Relaxed surfaces of Mo2GaSi5W (P1)

Miller indices refer to the conventional cell with roughly a = 4.7 Å, b = 4.7 Å, c = 6.5 Å, alpha = 89.7°, beta = 89.7°, gamma = 119.9°. A slab's termination, or an adsorbate's site, needn't be the most stable one. Unless it was free, the lattice is the bulk crystal's, which may come from another functional.

A (001) slab (2 Ga, 4 Mo, 10 Si and 2 W atoms), relaxed in r2SCAN with the first 9 atoms held:
18
Lattice="4.6492 0 0 2.3206 4.0323 0 0 0 25.6533" pbc="T T F"
Ga 2.311 1.316 5.957
Si 4.659 2.712 6.127
Mo 2.318 4.006 6.293
Si 4.607 1.353 8.283
Si 2.382 2.601 8.286
W 4.651 3.994 8.374
Mo 1.157 1.988 10.434
Si 3.517 0.676 10.474
Si 3.492 3.28 10.503
Ga 2.356 1.31 12.651
Si 4.66 2.611 12.66
Mo 2.347 3.983 12.653
Si 4.617 1.282 14.835
W 4.681 3.944 14.842
Si 2.424 2.612 14.86
Mo 1.19 1.94 16.851
Si 3.475 0.554 17.064
Si 3.566 3.332 17.078

A (001) slab with H added as an adsorbate (6 Ga, 1 H, 12 Mo, 30 Si and 6 W atoms), relaxed in r2SCAN with the first 27 atoms held:
55
Lattice="6.9698 4.0323 0 -6.9778 4.0323 0 0 0 25.6533" pbc="T T F"
Si -5.732 3.331 6.073
Si -1.082 3.331 6.073
Si 3.567 3.331 6.073
Si -3.5 4.586 6.089
Si 1.149 4.586 6.089
Si 5.798 4.586 6.089
Mo 1.192 1.939 6.302
Mo -1.136 5.971 6.302
Mo 3.513 5.971 6.302
Si -0.031 1.284 8.32
Si -2.223 2.61 8.293
Si 2.426 2.61 8.293
W -4.616 3.942 8.309
W 0.033 3.942 8.309
W 4.683 3.942 8.309
Si -2.359 5.316 8.32
Si 2.29 5.316 8.32
Si 0.097 6.642 8.293
Si 0.012 2.625 10.498
Mo -2.301 3.98 10.496
Mo 2.348 3.98 10.496
Ga -4.616 5.333 10.503
Ga 0.033 5.333 10.503
Ga 4.682 5.333 10.503
Si -2.316 6.657 10.498
Si 2.333 6.657 10.498
Mo 0.019 8.012 10.496
Si -1.111 0.678 12.678
Mo 1.158 1.984 12.721
Si -1.175 3.269 12.654
Si 3.474 3.268 12.651
Si -3.448 4.704 12.681
Si 1.205 4.712 12.671
Mo -1.168 6.013 12.715
Mo 3.479 6.022 12.721
Si 1.147 7.305 12.661
W -4.645 3.991 14.793
W 0.004 4 14.763
W 4.656 3.987 14.759
Si -0.043 1.338 14.886
Si -2.263 2.592 14.87
Si 2.382 2.595 14.856
Si -2.368 5.386 14.862
Si 2.277 5.366 14.858
Si 0.046 6.649 14.876
Mo -6.944 4.018 16.912
Mo -2.329 4.006 16.855
Mo 2.329 3.981 16.856
Si 0.014 2.762 17.023
Si -2.281 6.738 17.004
Si 2.423 6.656 16.992
Ga -4.629 5.341 17.225
Ga 4.682 5.328 17.221
Ga 0.007 5.35 17.197
H -5.959 4.386 18.37

A (001) slab with H added as an adsorbate (6 Ga, 1 H, 12 Mo, 30 Si and 6 W atoms), relaxed in r2SCAN with the first 27 atoms held:
55
Lattice="6.9698 4.0323 0 -6.9778 4.0323 0 0 0 25.6533" pbc="T T F"
Ga -4.667 5.348 5.957
Ga -0.017 5.348 5.957
Ga 4.632 5.348 5.957
Si -4.64 2.712 6.127
Si 0.009 2.712 6.127
Si 4.659 2.712 6.127
Mo -2.331 4.006 6.293
Mo 2.318 4.006 6.293
Mo -0.01 8.038 6.293
Si -0.043 1.353 8.283
Si -2.267 2.601 8.286
Si 2.382 2.601 8.286
Si -2.371 5.386 8.283
Si 2.278 5.386 8.283
Si 0.054 6.634 8.286
W -4.647 3.994 8.374
W 0.002 3.994 8.374
W 4.651 3.994 8.374
Mo 1.157 1.988 10.434
Mo -1.172 6.02 10.434
Mo 3.478 6.02 10.434
Si -1.132 0.676 10.474
Si -1.158 3.28 10.503
Si 3.492 3.28 10.503
Si -3.461 4.708 10.474
Si 1.188 4.708 10.474
Si 1.163 7.313 10.503
Mo 2.35 3.987 12.649
Ga -4.618 5.347 12.647
Mo 0.015 8.015 12.647
Si 0.006 2.609 12.659
Mo -2.301 3.985 12.652
Ga 0.029 5.344 12.652
Ga 4.678 5.347 12.651
Si -2.32 6.643 12.662
Si 2.329 6.646 12.663
Si -0.011 1.287 14.842
W 0.042 3.931 14.833
W 4.682 3.945 14.83
W -4.628 3.957 14.834
Si -2.363 5.319 14.839
Si 2.29 5.319 14.84
Si -2.222 2.61 14.863
Si 2.405 2.608 14.872
Si 0.094 6.646 14.865
Mo 1.192 1.943 16.937
Mo -1.137 5.969 16.861
Mo 3.513 5.977 16.861
Si -5.715 3.323 17.083
Si -1.091 3.345 17.073
Si 3.564 3.331 17.072
Si -3.498 4.576 17.06
Si 1.133 4.598 17.064
Si 5.799 4.591 17.057
H 1.213 1.952 18.671

A (001) slab with H added as an adsorbate (6 Ga, 1 H, 12 Mo, 30 Si and 6 W atoms), relaxed in r2SCAN with the first 27 atoms held:
55
Lattice="6.9698 4.0323 0 -6.9778 4.0323 0 0 0 25.6533" pbc="T T F"
Si -5.732 3.331 6.073
Si -1.082 3.331 6.073
Si 3.567 3.331 6.073
Si -3.5 4.586 6.089
Si 1.149 4.586 6.089
Si 5.798 4.586 6.089
Mo 1.192 1.939 6.302
Mo -1.136 5.971 6.302
Mo 3.513 5.971 6.302
Si -0.031 1.284 8.32
Si -2.223 2.61 8.293
Si 2.426 2.61 8.293
W -4.616 3.942 8.309
W 0.033 3.942 8.309
W 4.683 3.942 8.309
Si -2.359 5.316 8.32
Si 2.29 5.316 8.32
Si 0.097 6.642 8.293
Si 0.012 2.625 10.498
Mo -2.301 3.98 10.496
Mo 2.348 3.98 10.496
Ga -4.616 5.333 10.503
Ga 0.033 5.333 10.503
Ga 4.682 5.333 10.503
Si -2.316 6.657 10.498
Si 2.333 6.657 10.498
Mo 0.019 8.012 10.496
Si -1.112 0.676 12.684
Mo 1.159 1.992 12.718
Si -1.172 3.271 12.651
Si 3.476 3.274 12.659
Si -3.445 4.711 12.671
Si 1.207 4.712 12.675
Mo -1.17 6.02 12.722
Mo 3.481 6.017 12.719
Si 1.143 7.303 12.653
W -4.644 3.991 14.762
W 0.006 3.998 14.764
W 4.66 3.996 14.788
Si -0.029 1.336 14.884
Si -2.255 2.598 14.86
Si 2.385 2.593 14.87
Si -2.366 5.368 14.859
Si 2.28 5.386 14.865
Si 0.055 6.648 14.878
Mo -2.344 3.99 16.862
Mo 2.322 4.006 16.858
Mo 6.941 4.024 16.916
Si -4.673 2.714 17.013
Si -0.014 2.757 17.023
Si -2.385 6.682 16.992
Ga -4.7 5.341 17.212
Ga -0.03 5.349 17.204
Ga 4.597 5.345 17.228
H 6.023 4.305 18.424

A (001) slab (6 Ga, 12 Mo, 30 Si and 6 W atoms), relaxed in r2SCAN with the first 27 atoms held:
54
Lattice="6.9698 4.0323 0 -6.9778 4.0323 0 0 0 25.6533" pbc="T T F"
Si -5.732 3.331 6.073
Si -1.082 3.331 6.073
Si 3.567 3.331 6.073
Si -3.5 4.586 6.089
Si 1.149 4.586 6.089
Si 5.798 4.586 6.089
Mo 1.192 1.939 6.302
Mo -1.136 5.971 6.302
Mo 3.513 5.971 6.302
Si -0.031 1.284 8.32
Si -2.223 2.61 8.293
Si 2.426 2.61 8.293
W -4.616 3.942 8.309
W 0.033 3.942 8.309
W 4.683 3.942 8.309
Si -2.359 5.316 8.32
Si 2.29 5.316 8.32
Si 0.097 6.642 8.293
Si 0.012 2.625 10.498
Mo -2.301 3.98 10.496
Mo 2.348 3.98 10.496
Ga -4.616 5.333 10.503
Ga 0.033 5.333 10.503
Ga 4.682 5.333 10.503
Si -2.316 6.657 10.498
Si 2.333 6.657 10.498
Mo 0.019 8.012 10.496
Si -1.113 0.678 12.678
Mo 1.161 1.987 12.72
Si -1.174 3.273 12.655
Si 3.475 3.273 12.654
Si -3.442 4.71 12.678
Si 1.207 4.711 12.677
Mo -1.169 6.02 12.72
Mo 3.481 6.02 12.721
Si 1.146 7.305 12.655
W -4.645 3.994 14.774
W 0.005 3.994 14.774
W 4.653 3.994 14.774
Si -0.04 1.353 14.87
Si -2.264 2.6 14.869
Si 2.385 2.6 14.868
Si -2.368 5.386 14.87
Si 2.28 5.387 14.87
Si 0.055 6.632 14.869
Mo -2.329 4.005 16.859
Mo 2.321 4.006 16.858
Mo -0.007 8.038 16.859
Si -4.64 2.715 17.022
Si 0.01 2.715 17.022
Si 4.659 2.716 17.023
Ga -4.661 5.347 17.191
Ga -0.012 5.346 17.195
Ga 4.637 5.347 17.195
